Relaxed structures: Pbcn W2C(111) on Pm-3m FeNi3(100)

1 cell of W2C(111) on 4 of FeNi3(100), with [10-1] along [010]; the film is strained by +2.6% and −2.3% in the plane and +0.2% along its normal. The learned potential PET-MAD placed the film on the substrate, for up to three pairs of terminations. DFT then relaxed up to 6 Å on each side of the interface, with the rest of the substrate held and the rest of the film rigid, and the same atoms of each slab alone.

The interface (16 C, 16 Fe, 48 Ni and 32 W atoms), relaxed in r2SCAN+rVV10:
112
Lattice="-7.0092 0 0 -3.5046 -7.0092 0 0 0 38.4" pbc="T T F"
Ni -7.009 -5.257 6.758
Ni -3.505 -5.257 6.758
Ni -5.257 -3.505 6.758
Ni -1.752 -3.505 6.758
Ni -7.009 -1.752 6.758
Ni -3.505 -1.752 6.758
Ni -5.257 0 6.758
Ni -1.752 0 6.758
Ni -8.761 -5.257 8.511
Ni -5.257 -5.257 8.511
Fe -7.009 -3.505 8.511
Fe -3.505 -3.505 8.511
Ni -5.257 -1.752 8.511
Ni -1.752 -1.752 8.511
Fe -3.505 0 8.511
Fe 0 0 8.511
Ni -7.009 -5.257 10.263
Ni -3.505 -5.257 10.263
Ni -5.257 -3.505 10.263
Ni -1.752 -3.505 10.263
Ni -7.009 -1.752 10.263
Ni -3.505 -1.752 10.263
Ni -5.257 0 10.263
Ni -1.752 0 10.263
Ni -8.761 -5.257 12.015
Ni -5.257 -5.257 12.015
Fe -7.009 -3.505 12.015
Fe -3.505 -3.505 12.015
Ni -5.257 -1.752 12.015
Ni -1.752 -1.752 12.015
Fe -3.505 0 12.015
Fe 0 0 12.015
Ni -7.009 -5.257 13.767
Ni -3.505 -5.257 13.767
Ni -5.257 -3.505 13.767
Ni -1.752 -3.505 13.767
Ni -7.009 -1.752 13.767
Ni -3.505 -1.752 13.767
Ni -5.257 0 13.767
Ni -1.752 0 13.767
Fe -6.991 -6.984 15.524
Fe -3.532 -6.998 15.54
Ni -8.768 -5.247 15.512
Ni -5.25 -5.247 15.523
Fe -7.002 -3.503 15.504
Fe -3.515 -3.498 15.527
Ni -5.262 -1.743 15.495
Ni -1.76 -1.73 15.517
Ni -8.76 -6.998 17.18
Ni -1.753 -3.478 17.209
Ni -7.012 -1.793 17.235
Ni -3.528 -1.738 17.243
Ni -6.963 -5.189 17.265
Ni -3.533 -5.213 17.3
Ni -5.255 -3.471 17.275
Ni -5.287 -6.964 17.35
Ni -8.704 -5.147 18.855
Ni -1.813 -1.787 18.942
Fe -6.88 -0.1 18.884
Fe -7.22 -6.995 18.971
Ni -5.243 -1.804 19.039
Ni -5.285 -5.036 19.134
Fe -3.446 -3.393 19.107
Fe -7.09 -3.347 19.245
W -1.799 -0.063 20.547
W -3.141 -5.477 20.774
W -7.217 -5.215 21.14
W -4.907 -3.203 21.332
C -6.981 -3.091 21.422
C -8.692 -6.606 21.619
W -1.999 -2.881 21.753
W -6.601 -1.099 22.07
C -3.5 -4.32 22.425
C -1.717 -0.892 22.399
W -3.846 -0.786 22.594
W -5.009 -5.824 22.928
W -9.094 -5.493 23.418
W -6.875 -3.703 23.567
W -3.898 -3.324 24.176
W -1.591 -1.422 24.377
C -5.417 -4.753 24.644
C -3.684 -1.246 24.612
W -5.786 -1.155 24.847
W -6.88 -6.227 25.206
C -8.979 -6.127 25.408
C -7.237 -2.615 25.385
W -4.04 -5.998 25.651
W -8.734 -4.051 25.863
W -5.822 -3.742 26.415
W -3.587 -1.857 26.646
W -7.66 -1.538 27.195
W -8.852 -6.617 27.418
C -2.161 -3.011 27.634
C -3.928 -6.509 27.676
W -6.02 -6.407 27.886
W -3.602 -4.474 28.227
C -5.703 -4.357 28.419
C -3.994 -0.8 28.443
W -7.782 -4.199 28.649
W -5.493 -2.267 28.852
W -2.604 -1.995 29.438
W -0.232 -0.081 29.727
W -7.871 -6.78 30.253
W -5.576 -4.793 30.448
C -7.638 -4.791 30.845
C -5.888 -1.192 30.801
W -2.724 -4.607 30.863
W -7.406 -2.704 30.982
W -4.451 -2.473 31.365
C -4.198 -5.955 31.511
W -2.089 -0.48 31.567
C -2.388 -2.58 31.656

The strained slab of Pbcn W2C(111) alone (16 C and 32 W atoms), relaxed in r2SCAN+rVV10:
48
Lattice="-7.0092 0 0 -3.5046 -7.0092 0 0 0 25.6" pbc="T T F"
W -5.321 -6.637 7.214
W -3.076 -5.397 7.506
W -7.212 -5.075 8.014
C -8.646 -6.632 8.117
C -6.932 -2.961 8.066
W -4.907 -3.15 8.292
W -1.926 -2.88 8.619
W -6.633 -0.998 8.847
C -1.765 -0.822 8.898
C -3.415 -4.322 9.137
W -3.844 -0.765 9.284
W -4.945 -5.795 9.584
W -9.031 -5.489 10.129
W -6.809 -3.63 10.319
W -3.877 -3.295 10.884
W -1.575 -1.352 11.034
C -3.672 -1.208 11.317
C -5.381 -4.73 11.362
W -5.782 -1.093 11.531
W -6.845 -6.204 11.95
C -8.937 -6.079 12.133
C -7.234 -2.538 12.101
W -4.019 -5.961 12.364
W -8.711 -4 12.577
W -5.816 -3.702 13.127
W -3.58 -1.817 13.358
W -7.653 -1.498 13.908
W -8.846 -6.577 14.13
C -2.154 -2.971 14.346
C -3.921 -6.469 14.389
W -6.014 -6.367 14.598
W -3.595 -4.434 14.939
C -5.697 -4.317 15.132
C -3.988 -0.76 15.155
W -7.775 -4.159 15.361
W -5.486 -2.227 15.564
W -2.597 -1.955 16.15
W -0.225 -0.041 16.439
W -7.865 -6.74 16.965
W -5.57 -4.753 17.16
C -5.881 -1.152 17.513
C -7.632 -4.751 17.557
W -2.717 -4.567 17.575
W -7.399 -2.664 17.694
W -4.445 -2.433 18.077
C -4.191 -5.915 18.224
W -2.082 -0.44 18.279
C -2.382 -2.54 18.368

The interface (16 C, 16 Fe, 48 Ni and 32 W atoms), relaxed in r2SCAN+rVV10:
112
Lattice="-7.0092 0 0 -3.5046 -7.0092 0 0 0 38.4" pbc="T T F"
Ni -7.009 -5.257 6.712
Ni -3.505 -5.257 6.712
Ni -5.257 -3.505 6.712
Ni -1.752 -3.505 6.712
Ni -7.009 -1.752 6.712
Ni -3.505 -1.752 6.712
Ni -5.257 0 6.712
Ni -1.752 0 6.712
Ni -8.761 -5.257 8.464
Ni -5.257 -5.257 8.464
Fe -7.009 -3.505 8.464
Fe -3.505 -3.505 8.464
Ni -5.257 -1.752 8.464
Ni -1.752 -1.752 8.464
Fe -3.505 0 8.464
Fe 0 0 8.464
Ni -7.009 -5.257 10.216
Ni -3.505 -5.257 10.216
Ni -5.257 -3.505 10.216
Ni -1.752 -3.505 10.216
Ni -7.009 -1.752 10.216
Ni -3.505 -1.752 10.216
Ni -5.257 0 10.216
Ni -1.752 0 10.216
Ni -8.761 -5.257 11.968
Ni -5.257 -5.257 11.968
Fe -7.009 -3.505 11.968
Fe -3.505 -3.505 11.968
Ni -5.257 -1.752 11.968
Ni -1.752 -1.752 11.968
Fe -3.505 0 11.968
Fe 0 0 11.968
Ni -7.009 -5.257 13.721
Ni -3.505 -5.257 13.721
Ni -5.257 -3.505 13.721
Ni -1.752 -3.505 13.721
Ni -7.009 -1.752 13.721
Ni -3.505 -1.752 13.721
Ni -5.257 0 13.721
Ni -1.752 0 13.721
Fe -7.006 -6.994 15.47
Fe -3.519 -7.002 15.452
Ni -8.767 -5.243 15.459
Ni -5.266 -5.238 15.467
Fe -7.002 -3.481 15.473
Fe -3.518 -3.495 15.465
Ni -5.269 -1.742 15.476
Ni -1.745 -1.744 15.46
Ni -8.801 -6.987 17.168
Ni -5.241 -7.007 17.22
Ni -7.014 -5.234 17.197
Ni -3.537 -5.244 17.184
Ni -1.736 -3.468 17.172
Ni -3.496 -1.736 17.18
Ni -5.275 -3.458 17.251
Ni -7.03 -1.701 17.271
Fe -3.535 -0.043 18.835
Ni -5.284 -5.29 18.932
Ni -8.817 -5.204 18.859
Fe -7.075 -3.425 18.938
Fe -3.436 -3.415 18.867
Ni -5.252 -1.636 19.048
Fe -3.504 -6.875 19.069
Ni -1.757 -1.558 19.23
C -5.251 -0.005 20.468
W -7.225 -5.528 20.732
W -4.954 -3.599 20.797
C -7.007 -3.428 20.874
W -2.057 -3.376 21.145
W -6.712 -1.371 21.266
C -1.799 -1.266 21.348
C -3.536 -4.816 21.586
W -3.854 -1.214 21.709
W -5.014 -6.269 22.02
W -9.173 -5.997 22.504
W -6.846 -4.017 22.917
W -3.907 -3.75 23.406
W -1.628 -1.784 23.567
C -5.422 -5.201 23.826
C -3.703 -1.66 23.77
W -5.775 -1.534 24.019
W -6.886 -6.641 24.346
C -8.976 -6.512 24.549
C -7.263 -2.972 24.638
W -4.053 -6.386 24.825
W -8.765 -4.46 25.057
W -5.815 -4.131 25.61
W -3.598 -2.26 25.827
W -7.666 -1.961 26.377
W -5.361 -0.022 26.589
C -3.942 -6.895 26.825
C -2.164 -3.417 26.836
W -6.031 -6.779 27.069
W -3.622 -4.857 27.425
C -5.721 -4.756 27.638
C -3.988 -1.229 27.589
W -7.804 -4.601 27.891
W -5.507 -2.688 28.043
W -2.589 -2.372 28.626
W -0.324 -0.468 28.821
W -4.394 -0.136 29.343
W -5.511 -5.189 29.705
C -5.919 -1.621 29.796
C -7.614 -5.108 29.998
W -2.754 -4.946 30.139
W -7.443 -3.048 30.287
W -4.477 -2.819 30.648
C -4.208 -6.368 30.792
C -2.437 -2.951 30.853
W -2.191 -0.851 30.916
W -6.233 -0.527 31.448
W -7.558 -6.236 31.724

The strained slab of Pbcn W2C(111) alone (16 C and 32 W atoms), relaxed in r2SCAN+rVV10:
48
Lattice="-7.0092 0 0 -3.5046 -7.0092 0 0 0 25.6" pbc="T T F"
C -7.014 -3.32 7.228
C -8.725 -6.996 7.319
W -7.345 -5.464 7.334
W -4.946 -3.449 7.508
W -1.987 -3.176 7.875
C -3.514 -4.736 8.031
C -1.755 -1.098 8.037
W -6.659 -1.305 8.067
W -3.813 -1.107 8.46
W -5.059 -6.114 8.649
W -9.138 -5.811 9.152
W -6.803 -3.873 9.457
W -3.927 -3.684 9.99
W -1.636 -1.736 10.242
C -5.434 -5.125 10.444
C -3.709 -1.593 10.459
W -5.792 -1.461 10.674
W -6.906 -6.559 11.033
C -8.991 -6.434 11.194
C -7.254 -2.92 11.257
W -4.064 -6.323 11.465
W -8.737 -4.396 11.724
W -5.838 -4.1 12.238
W -3.596 -2.194 12.472
W -7.664 -1.895 13.022
W -8.864 -6.966 13.234
C -3.941 -6.829 13.47
C -2.163 -3.352 13.481
W -6.03 -6.714 13.714
W -3.62 -4.791 14.069
C -3.986 -1.163 14.234
C -5.72 -4.69 14.283
W -7.803 -4.535 14.536
W -5.506 -2.622 14.687
W -2.588 -2.306 15.271
W -0.323 -0.402 15.466
W -4.393 -0.07 15.988
W -5.509 -5.123 16.35
C -5.917 -1.556 16.441
C -7.612 -5.042 16.642
W -2.753 -4.88 16.784
W -7.442 -2.982 16.932
W -4.476 -2.754 17.292
C -4.206 -6.302 17.437
C -2.436 -2.885 17.498
W -2.19 -0.785 17.561
W -6.232 -0.462 18.093
W -7.556 -6.17 18.369

The interface (16 C, 16 Fe, 48 Ni and 32 W atoms), relaxed in r2SCAN+rVV10:
112
Lattice="-7.0092 0 0 -3.5046 -7.0092 0 0 0 38.4" pbc="T T F"
Ni -7.009 -5.257 6.664
Ni -3.505 -5.257 6.664
Ni -5.257 -3.505 6.664
Ni -1.752 -3.505 6.664
Ni -7.009 -1.752 6.664
Ni -3.505 -1.752 6.664
Ni -5.257 0 6.664
Ni -1.752 0 6.664
Ni -8.761 -5.257 8.416
Ni -5.257 -5.257 8.416
Fe -7.009 -3.505 8.416
Fe -3.505 -3.505 8.416
Ni -5.257 -1.752 8.416
Ni -1.752 -1.752 8.416
Fe -3.505 0 8.416
Fe 0 0 8.416
Ni -7.009 -5.257 10.168
Ni -3.505 -5.257 10.168
Ni -5.257 -3.505 10.168
Ni -1.752 -3.505 10.168
Ni -7.009 -1.752 10.168
Ni -3.505 -1.752 10.168
Ni -5.257 0 10.168
Ni -1.752 0 10.168
Ni -8.761 -5.257 11.921
Ni -5.257 -5.257 11.921
Fe -7.009 -3.505 11.921
Fe -3.505 -3.505 11.921
Ni -5.257 -1.752 11.921
Ni -1.752 -1.752 11.921
Fe -3.505 0 11.921
Fe 0 0 11.921
Ni -7.009 -5.257 13.673
Ni -3.505 -5.257 13.673
Ni -5.257 -3.505 13.673
Ni -1.752 -3.505 13.673
Ni -7.009 -1.752 13.673
Ni -3.505 -1.752 13.673
Ni -5.257 0 13.673
Ni -1.752 0 13.673
Fe -7.018 -6.983 15.41
Fe -3.514 -7.003 15.419
Ni -8.774 -5.236 15.405
Ni -5.267 -5.236 15.415
Fe -6.999 -3.473 15.417
Ni -5.27 -1.73 15.444
Ni -1.758 -1.734 15.403
Fe -3.528 -3.468 15.451
Ni -3.528 -5.253 17.123
Ni -7.038 -5.241 17.135
Ni -8.722 -3.438 17.093
Ni -1.76 -0.002 17.126
Ni -8.784 -6.969 17.171
Ni -5.32 -3.471 17.211
Ni -7.035 -1.686 17.237
Ni -3.512 -1.636 17.185
Fe -3.405 -3.408 18.681
Ni -5.338 -5.363 18.788
Ni -8.786 -5.167 18.81
Fe -7.143 -3.481 19.002
Ni -5.286 -1.645 18.955
Fe -7.151 -6.85 19.069
Fe -3.443 -6.812 19.051
Ni -1.773 -1.532 19.06
W -5.07 -3.716 20.45
W -2.1 -3.455 20.866
C -1.886 -1.316 21.045
W -6.836 -1.459 21.05
C -3.589 -4.878 21.222
W -3.909 -1.176 21.428
W -5.138 -6.299 21.689
C -7.224 -6.15 21.81
C -5.429 -2.597 22.099
W -9.279 -6.097 22.166
W -6.995 -4.156 22.392
W -3.989 -3.737 23.048
W -1.802 -1.929 23.216
W -5.865 -1.609 23.821
W -7.038 -6.675 23.953
C -9.133 -6.544 24.201
C -7.374 -3.078 24.193
W -4.218 -6.423 24.44
W -8.814 -4.522 24.778
C -3.907 -4.401 25.016
C -2.18 -0.87 24.998
W -6.003 -4.277 25.229
W -3.673 -2.328 25.479
W -7.763 -2.029 26.005
W -5.528 -0.144 26.236
W -6.1 -6.841 26.782
W -3.773 -4.904 27.013
C -5.867 -4.775 27.229
C -4.101 -1.294 27.232
W -7.963 -4.677 27.477
W -5.542 -2.744 27.832
C -9.436 -6.09 28.048
C -7.64 -2.647 28.037
W -2.716 -2.484 28.247
W -0.415 -0.579 28.427
W -4.54 -0.268 29.033
W -5.773 -5.37 29.226
W -2.754 -5.001 29.89
C -4.328 -6.539 30.149
W -7.489 -3.116 30.084
C -2.522 -3.036 30.446
W -4.619 -2.911 30.501
W -2.382 -0.989 30.661
W -6.422 -0.731 31.053
C -6.17 -4.241 31.223
W -7.573 -5.846 31.251
C -4.397 -0.93 31.253
W -4.75 -5.546 31.788

The strained slab of Pbcn W2C(111) alone (16 C and 32 W atoms), relaxed in r2SCAN+rVV10:
48
Lattice="-7.0092 0 0 -3.5046 -7.0092 0 0 0 25.6" pbc="T T F"
W -5.002 -3.492 7.133
C -1.874 -1.069 7.624
C -3.582 -4.79 7.654
W -2.139 -3.174 7.665
W -6.853 -1.266 7.882
W -3.902 -1.003 8.215
C -7.235 -5.956 8.446
W -5.138 -6.129 8.477
C -5.403 -2.465 8.739
W -9.268 -5.881 8.873
W -6.986 -3.962 9.012
W -3.973 -3.647 9.665
W -1.793 -1.784 9.883
W -5.895 -1.465 10.465
W -7.067 -6.555 10.637
C -9.156 -6.401 10.885
C -7.376 -2.958 10.858
W -4.247 -6.281 11.105
W -8.827 -4.384 11.483
C -3.916 -4.26 11.682
C -2.196 -0.734 11.681
W -6.02 -4.141 11.912
W -3.685 -2.201 12.158
W -7.781 -1.901 12.681
W -5.546 -0.016 12.912
W -6.118 -6.714 13.459
W -3.791 -4.776 13.689
C -5.885 -4.648 13.906
C -4.119 -1.166 13.908
W -7.982 -4.549 14.153
W -5.561 -2.616 14.509
C -9.454 -5.962 14.724
C -7.658 -2.519 14.713
W -2.734 -2.356 14.923
W -0.433 -0.451 15.104
W -4.558 -0.14 15.709
W -5.792 -5.242 15.902
W -2.772 -4.874 16.567
C -4.346 -6.411 16.825
W -7.508 -2.988 16.76
C -2.54 -2.909 17.122
W -4.637 -2.784 17.178
W -2.4 -0.862 17.337
W -6.441 -0.604 17.729
W -7.591 -5.718 17.927
C -6.188 -4.113 17.899
C -4.415 -0.802 17.929
W -4.769 -5.418 18.464
